Crystal record: CsLu2CAs (P4mm)

This crystal was derived from CsY2CAs (P4mm; itself a randomly generated crystal) by replacing Y by Lu.

We optimised the atoms and lattice with plane-wave PBEsol in VASP, keeping the symmetry. We then ran the hybrid HSE06@PBE (GPAW) and r2SCAN (GPAW) on the result. For comparison we relaxed it with the machine-learned potential PET-OMat-S.

Computing times, on virtual CPUs of a shared server
Method | k-points | One run
PBEsol (VASP) | 8×8×5 | not given
r2SCAN (GPAW) | 8×8×5 | 6.5 min on 8 CPUs
HSE06@PBE (GPAW) | 4×4×3 | 3.9 min on 2 CPUs
PET-OMat-S | n/a | under 1 s on 1 CPU
One run is the wall time to compute the 5-atom cell from scratch, at fixed geometry with those k-points, plus any analysis of its bands, orbitals and charges, which differs between methods.

The formation energy's elemental references include diamond-cubic C. In PBEsol, the conduction edge lies off the points of symmetry and was only roughly located, which at times puts the electron mass 10% or more off.

The crystal is tetragonal (P4mm). Its primitive cell in extended XYZ format, in Å:
5
Lattice="0 -4.6045 0 -4.6045 0 0 0 0 -7.4663" pbc="T T T"
C -2.302 -2.302 -4.743
As 0 0 -2.59
Lu 0 -2.302 -4.176
Lu -2.302 0 -4.176
Cs -2.302 -2.302 -0.612

Lu has 2 As at 2.80 and 2 C at 2.37 Å.

Property | Method and value
Band gap (eV) | PBEsol gives 0.51, HSE06@PBE gives 1.36, r2SCAN gives 0.77
Formation energy (eV/atom) | PBEsol gives −0.364, PET-OMat-S gives −0.402
Volume per atom (Å³) | PBEsol gives 31.66, PET-OMat-S gives 32.75
Bulk modulus (GPa) | PET-OMat-S gives 29
Harmonic-mean electron mass (m_e) | PBEsol gives 1.639
Highest TO phonon at Γ (cm⁻¹) | PBEsol gives 370, PET-OMat-S gives 362

In PBEsol the gap is indirect; the conduction edge is mainly Lu d.

At 0 K, PBEsol finds no imaginary vibration at the zone centre.